Relaxed structures from a DFT study of interstitial H near the interface of amorphous HfO2 on amorphous InGaZnO4

They can include metastable forms and reference structures, such as a clean host or a free molecule. Learned potentials proposed many of the starting structures, and made any amorphous part.

A periodic cell (Ga40HHf80In40O320Zn40, charge -1), relaxed in HSE06:
521
Lattice="11 11 0 -11 11 0 0 0 26.3517" pbc="T T T"
O -4.971 8.418 0.114
O 6.041 8.397 0.135
O -3.119 12.052 0.054
O 7.885 12.083 0.075
In -9.301 9.32 0.241
In 1.719 9.311 0.231
O 4.34 5.717 0.428
O 4.342 16.736 0.431
O -5.835 11.095 0.468
O 5.203 11.077 0.466
Ga 0.835 4.33 0.693
O -7.589 8.288 0.664
O 3.426 8.271 0.666
Ga 0.857 15.327 0.716
O -0.644 5.589 0.839
In -1.428 2.115 0.918
In -1.453 13.121 0.893
O -0.628 16.59 0.866
Zn -5.782 13.027 1.012
Zn 5.238 13.018 1.008
O 0.19 7.954 1.122
O 0.179 18.96 1.131
O -3.338 9.776 1.511
O 7.652 9.797 1.528
Zn 6.946 7.443 1.609
Zn -4.047 7.5 1.597
O -3.838 5.426 1.682
O -3.834 16.39 1.717
In 4.875 9.547 1.81
In -6.182 9.573 1.805
O 0.709 2.812 1.943
In -1.298 9.519 1.873
O -10.275 10.289 1.857
O 0.753 10.277 1.852
In -9.128 12.032 1.904
In 1.889 12.036 1.89
In -1.317 20.511 1.877
O 1.817 5.364 1.952
Zn -3.733 11.589 2.046
O 0.77 13.836 1.979
O 1.828 16.365 1.983
Zn 7.277 11.605 2.096
Ga -2.014 5.517 2.192
In 3.636 6.593 2.203
O -7.373 13.144 2.194
O 3.644 13.155 2.19
Ga -2.007 16.491 2.21
In 3.622 17.605 2.201
O -2.239 7.44 2.307
O -2.242 18.428 2.317
O -4.39 13.408 2.359
O 6.582 13.409 2.414
Ga 0.651 6.77 2.47
Ga 0.64 17.764 2.473
O -1.791 3.676 2.606
O -1.732 11.865 2.644
O -1.757 14.653 2.624
O 9.241 11.897 2.7
O 5.342 7.732 2.81
O -5.672 7.757 2.782
O -7.807 10.454 2.829
O 3.237 10.459 2.755
Zn 2.932 3.784 2.853
Zn 2.954 14.775 2.901
Zn 6.194 15.216 2.919
Zn -4.802 15.185 2.999
O 1.996 7.815 3.114
O 1.972 18.831 3.11
O -5.155 10.845 3.369
O 5.864 10.829 3.413
O 4.473 4.874 3.46
Ga 1.708 9.626 3.531
O 4.501 15.891 3.465
O -0.551 5.93 3.614
Ga -9.377 9.621 3.564
O -0.551 16.914 3.625
Zn -6.76 11.948 3.717
Zn 4.261 11.942 3.686
In 0.062 3.835 3.751
Zn -2.831 13.427 3.822
In 0.11 14.841 3.771
O -0.733 9.27 3.93
Zn 8.166 13.47 3.879
O -0.735 20.284 3.929
O -9.801 11.613 4.092
O 1.255 11.602 4.067
O 1.942 3.973 4.512
In -1.91 7.581 4.529
In -1.915 18.581 4.529
O -3.362 5.98 4.552
In -0.76 11.348 4.571
In 10.178 11.355 4.612
O 1.993 15.002 4.586
O -3.371 16.983 4.584
In -5.241 7.185 4.746
In 5.773 7.147 4.793
Ga -4.157 10.373 4.809
Ga 6.828 10.357 4.876
O 3.641 17.814 4.935
O 3.671 6.806 4.964
O -3.736 8.64 4.959
O 7.261 8.624 4.997
O -4.211 14.277 4.985
O 6.783 14.261 5.076
O -0.876 2.68 5.175
O -2.786 11.637 5.191
O -0.737 13.613 5.176
O 2.215 9.493 5.342
O 8.173 11.632 5.282
O -8.96 9.432 5.414
O -7.238 12.729 5.411
O 3.779 12.697 5.39
In 3.558 4.795 5.527
In 3.631 15.821 5.552
Ga -3.764 4.816 5.92
Ga -3.744 15.777 5.936
Ga 3.014 8.045 6.099
In -8.986 11.625 6.069
In 2.083 11.573 6.068
Zn -5.531 13.148 6.114
Zn 5.464 13.107 6.1
Ga 2.97 19.012 6.104
O -5.387 5.625 6.307
O -5.024 11.095 6.27
O -5.403 16.518 6.339
O 5.971 11.035 6.368
O -1.152 7.498 6.506
O 0.02 10.709 6.472
O -1.067 18.494 6.452
O -0.044 21.76 6.511
O -6.262 8.462 6.653
O 4.759 8.383 6.778
Zn 0.317 8.783 6.8
Zn 0.365 19.814 6.787
Ga -0.391 3.097 6.913
Ga -0.245 14.037 6.903
Ga -3.151 11.949 7.031
Ga 7.776 11.943 7.128
O 1.778 7.52 7.319
Ga -6.138 10.14 7.388
O 0.132 15.756 7.412
O -2.597 15.86 7.372
O 1.817 18.44 7.391
O 1.007 1.97 7.5
O 3.013 4.461 7.465
O -0.009 4.802 7.482
O -2.734 4.899 7.45
Ga 4.886 10.066 7.51
O 1.097 12.892 7.566
O -4.325 13.248 7.635
O 3.311 15.49 7.575
Ga -1.194 17.072 7.564
Ga -1.323 6.115 7.666
Zn -5.468 6.989 7.72
O 3.141 10.631 7.714
O -7.875 10.694 7.67
O -1.66 13.12 7.726
O 6.507 13.2 7.742
O -1.786 2.188 7.791
Zn 5.496 6.831 7.795
O -2.477 10.57 8.039
Zn 1.707 5.737 8.067
Zn 1.78 16.619 8.098
O 8.515 10.616 8.157
In -0.544 11.372 8.43
Zn 2.364 2.904 8.52
In 10.467 11.466 8.467
O -3.826 7.31 8.68
O 7.136 7.312 8.696
O 0.56 9.519 8.849
O 0.581 20.564 8.838
O -5.209 10.351 8.915
In -3.187 3.445 8.97
O -6.759 13.592 9.032
In -2.952 14.37 8.955
O 5.779 10.375 9.055
Zn 2.129 13.21 9.125
Ga -8.627 10.021 9.244
O 4.494 17.437 9.247
In -3.449 9.22 9.25
In 7.581 9.191 9.293
Ga 2.361 9.918 9.274
Zn -5.313 12.276 9.343
Ga 4.247 15.521 9.252
O -0.753 17.704 9.311
O 4.573 6.137 9.358
O -0.853 6.704 9.432
Zn 5.566 12.346 9.46
O 4.007 13.659 9.525
Ga -6.257 15.28 9.574
O 3.696 8.814 9.92
O 2.096 5.764 10.049
O -7.365 8.896 9.963
O -4.426 15.52 9.973
O 6.113 15.51 9.991
Ga -0.168 8.377 10.133
O 2.387 16.413 10.102
Ga -0.12 19.357 10.067
O 2.225 11.424 10.266
O -3.734 12.915 10.295
O -0.896 0.979 10.433
O 1.729 2.984 10.43
O -8.843 11.387 10.374
O -0.858 11.94 10.386
O 7.189 12.971 10.363
In -4.712 6.644 10.524
O -1.657 14.917 10.506
Ga 3.122 18.155 10.524
In 6.413 6.601 10.588
Ga 3.176 7.152 10.589
O -1.783 9.136 10.641
O -2.107 3.993 10.745
O -1.725 20.055 10.666
Ga -1.314 16.691 10.775
Ga -1.483 5.707 10.883
O 1.46 13.719 10.927
O 1.379 8.119 11.092
O 6.479 8.734 11.108
O -4.563 8.817 11.086
Ga -6.158 9.838 11.124
Ga 4.916 9.793 11.106
O 1.373 18.94 11.068
O -5.954 11.641 11.161
Ga 1.566 4.554 11.287
O 5.085 11.604 11.293
In -7.608 12.849 11.259
In -2.588 11.651 11.401
In 8.358 11.677 11.425
O -6.469 14.687 11.39
Zn -10.337 11.645 11.521
Zn 0.708 11.75 11.522
In 3.473 12.818 11.542
O -2.913 6.529 11.642
Ga 1.726 15.399 11.607
O -2.753 17.422 11.633
Zn 6.875 14.433 11.725
Zn -4.433 14.22 11.775
O 4.496 6.639 11.898
O -6.485 6.774 11.86
O 0.055 16.268 11.933
O -0.064 5.145 11.987
O 3.547 14.909 12.071
In -1.156 14.281 12.484
In -2.542 8.55 12.572
O 0.356 10.137 12.585
In -2.392 19.499 12.639
O 0.374 21.055 12.615
In -1.181 3.317 12.742
O 4.144 9.324 12.731
Ga 4.298 5.01 12.773
O -6.914 9.475 12.783
O 2.52 4.228 12.883
Ga 1.035 8.492 12.942
O -2.984 13.217 12.878
Ga 4.437 16.247 12.852
O 8.072 13.19 12.954
Ga 1.08 19.403 12.966
O 0.25 1.868 13.105
O 8.056 10.55 13.09
O -2.933 10.584 13.09
O -0.009 12.749 13.247
O 6.133 15.525 13.172
O -0.698 7.659 13.272
O -8.094 12.284 13.299
O -4.895 15.509 13.275
Zn 5.426 8.098 13.42
O 2.872 12.051 13.38
O -0.587 18.574 13.376
O 1.836 6.858 13.479
Zn -5.626 8.304 13.475
O 1.992 17.806 13.47
O 1.352 15.065 13.561
Zn -3.494 5.915 13.74
Zn -3.355 16.776 13.666
O 7.185 7.625 13.796
O -3.902 7.752 13.856
O -1.839 4.875 13.978
O -1.632 15.689 13.958
H 0.392 4.045 14.062
Hf 0.056 5.948 14.133
Zn -0.386 10.908 14.089
Zn 10.827 10.993 14.119
Hf 0.218 16.787 14.098
Hf 1.944 2.748 14.184
Zn 3.368 10.313 14.196
Zn -7.76 10.494 14.2
Hf 1.713 13.307 14.395
O 4.157 5.594 14.615
Hf -3.313 12.032 14.691
Hf 7.722 11.981 14.719
O 4.164 16.571 14.652
O 1.839 8.97 14.799
O 1.841 19.92 14.833
O -4.997 13.337 15.129
Hf 2.917 7.168 15.222
O 5.979 13.315 15.175
O -6.331 8.213 15.326
O 4.664 8.202 15.27
Hf 2.932 18.192 15.294
O -1.719 11.051 15.443
O 9.364 11.118 15.396
Hf 5.436 15.223 15.447
Hf -5.533 15.269 15.392
O 0.931 11.35 15.627
O -2.085 2.533 15.659
O 1.539 5.663 15.728
O -10.08 11.209 15.714
O -2.196 13.483 15.719
O -7.548 14.01 15.7
O -3.826 16.293 15.717
O -3.927 5.311 15.76
O -4.565 10.91 15.827
O 6.449 10.875 15.839
O 3.294 13.827 15.77
O 1.604 16.671 15.807
O 0.855 2.67 15.86
O -0.913 6.159 15.919
O -0.845 17.072 15.876
O -7.141 10.762 16.024
O 0.595 13.794 15.958
O 3.867 10.668 16.063
Hf -2.042 4.484 16.172
Hf -2.013 15.459 16.174
Hf 4.766 12.324 16.549
Hf -6.187 12.367 16.514
Hf -0.564 1.381 16.689
Hf -5.279 9.184 16.73
Hf 5.691 9.154 16.717
Hf -0.685 12.341 16.688
Hf 1.183 9.665 16.774
Hf 1.128 20.605 16.844
O 7.371 8.115 16.974
O -3.603 8.154 16.952
O 2.291 7.798 17.114
O -0.277 8.242 17.183
O 2.291 18.797 17.186
O -0.343 19.186 17.217
Hf 1.958 3.369 17.4
O -0.239 4.207 17.442
Hf 0.545 6.373 17.407
O -5.62 15.346 17.391
O 5.275 15.297 17.395
Hf 0.519 17.343 17.425
Hf 1.901 14.375 17.451
O -0.206 15.285 17.57
O 4.963 7.45 17.886
O -6.016 7.463 17.899
O -0.517 10.62 17.857
O 10.464 10.611 17.872
O -2.812 4.652 17.98
O -2.775 15.681 17.995
Hf -4.396 6.166 18.113
Hf -2.052 8.77 18.139
O -5.026 12.522 18.122
O 5.947 12.509 18.13
Hf -4.383 17.16 18.109
O 3.51 13.242 18.246
O -7.461 13.264 18.194
Hf -2.086 19.75 18.174
O -1.663 1.965 18.313
O -8.695 10.236 18.291
O 2.298 10.236 18.279
O -1.67 12.985 18.341
O 1.073 1.923 18.434
O 2.029 5.151 18.481
O 1.056 12.925 18.498
O 2.043 16.149 18.542
O -5.889 9.946 18.581
O 5.1 9.933 18.581
O -3.042 10.425 18.659
O 7.93 10.418 18.67
Hf -7.499 8.514 19.023
Hf 3.505 8.503 19.015
Hf -1.204 3.798 19.239
O -0.448 6.034 19.243
O -2.951 7.186 19.162
Hf 5.225 14.239 19.216
Hf -5.745 14.263 19.195
O -2.962 18.187 19.204
Hf -1.213 14.818 19.286
O -0.453 17.076 19.314
Hf 9.587 11.439 19.641
Hf -8.428 11.822 19.622
Hf 2.555 11.822 19.643
O -5.251 5.35 19.7
O 1.627 7.762 19.684
Hf -1.391 11.45 19.655
O -5.238 16.362 19.715
O 1.623 18.794 19.73
Hf -4.705 11.244 19.799
Hf 6.284 11.231 19.81
O -1.069 8.811 19.988
O -1.086 19.844 20.015
O 6.832 13.585 20.247
Hf 1.34 5.752 20.349
O -4.161 13.591 20.25
O -6.449 12.296 20.363
O 4.549 12.29 20.389
Hf 1.335 16.777 20.377
O -2.373 4.794 20.503
O -2.387 15.805 20.543
O 0.44 3.983 20.629
O 2.953 9.94 20.605
O -8.03 9.961 20.608
O 0.476 11.149 20.565
O -10.533 11.171 20.564
O -1.325 2.231 20.746
O -6.783 7.626 20.683
O 4.218 7.624 20.679
O 0.428 15.009 20.682
Hf -1.787 6.714 20.84
O -1.316 13.225 20.773
O -6.881 14.842 20.776
O 4.113 14.839 20.8
Hf -1.788 17.723 20.88
Hf 0.736 9.113 21.032
O -2.917 11.194 20.989
O 8.069 11.196 21.001
Hf 0.723 20.133 21.055
O -8.749 12.969 21.324
O 2.252 12.969 21.344
O -5.028 9.907 21.477
O 5.962 9.899 21.483
Hf 4.638 5.735 21.583
Hf 4.628 16.737 21.591
O 0.12 6.955 21.712
Hf 0.364 2.22 21.841
Hf -3.429 3.608 21.79
Hf -3.445 14.609 21.808
O 0.114 17.99 21.757
O -3.093 7.807 21.883
Hf 0.371 13.243 21.863
O -3.106 18.817 21.911
O 2.509 5.912 21.955
O 2.507 16.931 21.983
O -4.542 5.229 22.272
Hf -6.854 9.228 22.252
Hf 4.142 9.217 22.256
Hf -6.896 13.336 22.304
Hf 4.111 13.337 22.319
O -4.542 16.232 22.294
Hf -3.121 9.764 22.413
Hf 7.869 9.773 22.431
O 2.033 8.664 22.579
O -0.926 9.534 22.562
O 2.034 19.69 22.593
O -0.945 20.547 22.58
O -2.134 5.529 22.843
O -6.977 11.236 22.837
O 4.017 11.224 22.843
O -4.863 13.459 22.91
O 6.148 13.469 22.911
O -2.13 16.549 22.878
O -5.949 7.393 23.097
O 5.048 7.39 23.102
O 4.107 4.284 23.199
O 4.11 15.289 23.213
O -2.27 2.833 23.273
O -2.292 13.853 23.299
O 0.58 0.805 23.437
Hf 1.509 6.933 23.422
O 0.588 11.811 23.44
Hf 1.502 17.96 23.443
O 0.398 3.384 23.491
O 0.386 14.389 23.518
Hf -3.783 6.709 23.559
Hf -3.785 17.714 23.582
O -2.499 11.074 24.027
O -3.78 8.75 24.119
O 7.211 8.757 24.145
O 8.494 11.084 24.05
Hf -1.335 4.402 24.338
O -7.77 13.113 24.284
O 3.234 13.107 24.288
Hf -0.607 10.403 24.369
Hf 10.385 10.407 24.384
Hf -1.338 15.406 24.37
O -7.067 9.276 24.497
O 3.931 9.268 24.507
O 0.064 6.016 24.558
O -4.891 11.303 24.575
O 6.109 11.316 24.573
Hf -3.717 12.995 24.587
Hf 7.302 12.999 24.576
O 0.062 17.02 24.582
O 2.929 6.341 24.686
O 2.925 17.354 24.698
O -5.143 5.849 24.889
O 0.611 8.623 24.89
Hf -6.89 11.244 24.865
Hf 4.114 11.24 24.865
O -5.14 16.837 24.902
O 0.598 19.626 24.899
Hf 1.178 2.058 24.975
Hf 1.184 13.055 24.986
Hf 3.964 4.355 25.16
O -2.519 6.381 25.226
Hf 3.97 15.365 25.173
Hf -6.446 7.434 25.313
Hf 4.553 7.424 25.322
O -2.526 17.365 25.262
O -2.826 3.647 25.555
O -2.809 14.619 25.61
O -5.48 14.074 25.744
Hf -0.853 7.27 25.846
Hf -3.725 10.015 25.78
Hf 7.262 10.034 25.801
O 5.519 14.085 25.759
O -0.205 0.786 25.916
O -0.3 3.312 25.907
O -1.7 9.235 25.886
O -0.206 11.784 25.911
O -0.284 14.314 25.935
Hf -0.862 18.269 25.862
O -1.709 20.239 25.906
O 2.217 3.694 25.981
O 2.226 14.696 25.986
O -8.635 11.373 26.114
O 2.372 11.376 26.112
Zn -4.21 4.813 26.249
Zn -4.218 15.792 26.275
